Relaxed surfaces of Co2Zn3 (P4132)

Miller indices refer to the conventional cell with roughly a = 6.3 Å. A slab's termination, or an adsorbate's site, needn't be the most stable one. Unless it was free, the lattice is the bulk crystal's, which may come from another functional.

A (111) slab (48 Co and 72 Zn atoms, net moment 79 μB), relaxed in r2SCAN:
120
Lattice="8.8889 0 0 0 15.396 0 0 0 24.9066" pbc="T T F"
Zn 5.413 11.648 7.148
Zn 2.968 12.604 7.131
Zn 5.037 14.252 7.145
Zn 4.139 1.194 7.554
Zn 1.399 10.669 7.559
Zn 7.857 11.21 7.574
Zn 5.841 3.077 7.66
Zn 3.295 3.566 7.66
Zn 8.601 8.764 7.67
Co 6.609 0.618 8.142
Co 6.116 9.351 8.136
Co 0.655 13.105 8.126
Co 1.649 1.631 8.188
Co 4.977 5.468 8.204
Co 2.213 8.304 8.191
Zn 8.256 2.623 8.502
Zn 2.433 5.841 8.477
Zn 7.007 6.909 8.491
Co 4.451 7.71 8.592
Zn 3.774 10.237 8.566
Zn 7.077 13.534 8.573
Zn 2.556 14.722 8.571
Co 8.884 15.392 8.563
Co 8.867 5.125 9.038
Co 4.459 12.836 9.153
Co 1.61 3.514 9.496
Co 6.654 4.541 9.498
Co 0.588 7.329 9.486
Co 6.104 11.188 9.547
Co 2.221 12.216 9.542
Co 5.032 15.088 9.55
Zn 3.328 1.506 10.096
Zn 5.928 2.14 10.108
Zn 4.053 4.085 10.128
Zn 7.761 9.176 10.115
Zn 1.491 9.823 10.104
Zn 8.535 11.759 10.087
Zn 0.719 1.352 10.634
Zn 5.249 6.396 10.649
Zn 2.905 7.64 10.644
Zn 5.171 9.047 10.631
Zn 0.801 14.09 10.616
Zn 7.357 15.358 10.617
Zn 8.515 3.633 11.15
Zn 7.769 6.196 11.149
Zn 1.469 5.563 11.152
Zn 4.078 11.329 11.177
Zn 5.94 13.262 11.174
Zn 3.329 13.903 11.18
Co 5.014 0.337 11.784
Co 2.193 3.199 11.756
Co 6.108 4.193 11.761
Co 0.569 8.002 11.759
Co 6.677 10.886 11.782
Co 1.65 11.871 11.776
Co 4.438 2.571 12.219
Co 0.002 10.258 12.218
Zn 2.561 0.699 12.449
Zn 7.009 1.885 12.448
Zn 3.744 5.132 12.453
Zn 7.009 8.379 12.459
Zn 2.561 9.565 12.458
Zn 8.215 12.83 12.453
Co 0.002 0.006 12.688
Co 4.438 7.693 12.688
Co 0.569 2.262 13.148
Co 6.108 6.071 13.146
Co 5.014 9.927 13.122
Co 1.65 13.789 13.131
Co 6.677 14.774 13.125
Co 2.193 7.065 13.15
Zn 3.329 11.757 13.727
Zn 5.94 12.399 13.732
Zn 4.078 14.331 13.73
Zn 7.769 4.068 13.758
Zn 1.469 4.701 13.754
Zn 8.515 6.631 13.757
Zn 5.171 1.217 14.275
Zn 2.905 2.624 14.263
Zn 5.249 3.868 14.258
Zn 0.719 8.912 14.272
Zn 7.357 10.302 14.29
Zn 0.801 11.57 14.291
Zn 1.491 0.441 14.802
Zn 7.761 1.088 14.791
Zn 4.053 6.179 14.779
Zn 5.928 8.124 14.798
Zn 3.328 8.758 14.811
Zn 8.535 13.901 14.819
Co 0.588 2.935 15.42
Co 6.654 5.723 15.409
Co 1.61 6.75 15.411
Co 5.032 10.572 15.356
Co 2.221 13.444 15.365
Co 6.104 14.472 15.36
Co 4.459 12.824 15.753
Co 8.867 5.139 15.868
Zn 3.774 0.027 16.341
Co 4.451 2.554 16.315
Co 8.884 10.268 16.344
Zn 2.556 10.938 16.335
Zn 7.077 12.126 16.333
Zn 7.007 3.355 16.416
Zn 2.433 4.423 16.43
Zn 8.256 7.641 16.405
Co 2.213 1.96 16.716
Co 4.977 4.796 16.702
Co 1.649 8.633 16.719
Co 6.116 0.913 16.77
Co 6.609 9.646 16.765
Co 0.655 12.555 16.78
Zn 8.601 1.5 17.236
Zn 3.295 6.698 17.247
Zn 5.841 7.187 17.247
Zn 7.857 14.45 17.333
Zn 1.399 14.991 17.348
Zn 4.139 9.07 17.352
Zn 5.037 11.408 17.762
Zn 2.968 13.056 17.776
Zn 5.413 14.012 17.758

A (111) slab with O added as an adsorbate (48 Co, 1 O and 72 Zn atoms, net moment 78.8 μB), relaxed in r2SCAN with the first 63 atoms held:
121
Lattice="8.8889 0 0 0 15.396 0 0 0 24.9066" pbc="T T F"
Zn 5.413 11.648 5.898
Zn 2.968 12.604 5.881
Zn 5.037 14.252 5.895
Zn 4.139 1.194 6.304
Zn 1.399 10.669 6.309
Zn 7.857 11.21 6.324
Zn 5.841 3.077 6.41
Zn 3.295 3.566 6.41
Zn 8.601 8.764 6.42
Co 6.609 0.618 6.892
Co 1.649 1.631 6.938
Co 2.213 8.304 6.941
Co 6.116 9.351 6.886
Co 0.655 13.105 6.876
Co 4.977 5.468 6.954
Zn 2.433 5.841 7.227
Zn 7.007 6.909 7.241
Zn 8.256 2.623 7.252
Co 4.451 7.71 7.342
Zn 3.774 10.237 7.316
Zn 7.077 13.534 7.323
Zn 2.556 14.722 7.321
Co 8.884 15.392 7.313
Co 8.867 5.125 7.788
Co 4.459 12.836 7.903
Co 1.61 3.514 8.246
Co 6.654 4.541 8.248
Co 0.588 7.329 8.236
Co 6.104 11.188 8.297
Co 2.221 12.216 8.292
Co 5.032 15.088 8.3
Zn 3.328 1.506 8.846
Zn 8.535 11.759 8.837
Zn 5.928 2.14 8.858
Zn 4.053 4.085 8.878
Zn 7.761 9.176 8.865
Zn 1.491 9.823 8.854
Zn 0.719 1.352 9.384
Zn 5.249 6.396 9.399
Zn 2.905 7.64 9.394
Zn 5.171 9.047 9.381
Zn 0.801 14.09 9.366
Zn 7.357 15.358 9.367
Zn 8.515 3.633 9.9
Zn 1.469 5.563 9.902
Zn 7.769 6.196 9.899
Zn 4.078 11.329 9.927
Zn 5.94 13.262 9.924
Zn 3.329 13.903 9.93
Co 5.014 0.337 10.534
Co 2.193 3.199 10.506
Co 6.108 4.193 10.511
Co 0.569 8.002 10.509
Co 6.677 10.886 10.532
Co 1.65 11.871 10.526
Co 4.438 2.571 10.969
Co 0.002 10.258 10.968
Zn 2.561 0.699 11.199
Zn 7.009 1.885 11.198
Zn 3.744 5.132 11.203
Zn 7.009 8.379 11.209
Zn 2.561 9.565 11.208
Zn 8.215 12.83 11.203
Co 0.001 0.005 11.435
Co 4.442 7.697 11.435
Co 0.566 2.263 11.893
Co 6.108 6.072 11.895
Co 2.194 7.068 11.896
Co 5.019 9.942 11.889
Co 1.657 13.779 11.892
Co 6.662 14.773 11.891
Zn 7.768 4.069 12.505
Zn 1.47 4.705 12.498
Zn 8.515 6.632 12.506
Zn 3.319 11.757 12.474
Zn 5.943 12.395 12.477
Zn 4.083 14.337 12.474
Zn 5.179 1.22 13.026
Zn 2.905 2.626 13.008
Zn 5.249 3.871 13.004
Zn 0.721 8.916 13.018
Zn 7.351 10.292 13.037
Zn 0.792 11.581 13.04
Zn 1.485 0.441 13.535
Zn 7.758 1.086 13.541
Zn 4.053 6.181 13.524
Zn 5.927 8.128 13.55
Zn 3.332 8.761 13.548
Zn 8.536 13.909 13.557
Co 0.585 2.938 14.16
Co 6.652 5.726 14.155
Co 1.609 6.751 14.158
Co 5.022 10.593 14.157
Co 2.24 13.448 14.158
Co 6.09 14.455 14.159
Co 4.457 12.825 14.456
Co 8.864 5.141 14.614
Zn 3.774 0.029 15.045
Zn 2.551 10.946 15.046
Zn 7.068 12.122 15.038
Co 4.444 2.564 15.06
Co 8.887 10.267 15.086
Zn 7.001 3.355 15.159
Zn 2.432 4.422 15.174
Zn 8.256 7.649 15.152
Co 4.976 4.798 15.449
Co 6.109 0.934 15.534
Co 2.212 1.961 15.455
Co 1.653 8.637 15.463
Co 6.625 9.64 15.522
Co 0.632 12.55 15.529
Zn 8.605 1.521 15.982
Zn 3.293 6.693 15.999
Zn 5.844 7.18 16
Zn 7.862 14.466 16.042
Zn 4.138 9.053 16.065
Zn 1.389 15.009 16.059
Zn 5.144 11.324 16.614
Zn 2.82 12.997 16.629
Zn 5.423 14.156 16.605
O 4.464 12.824 17.582
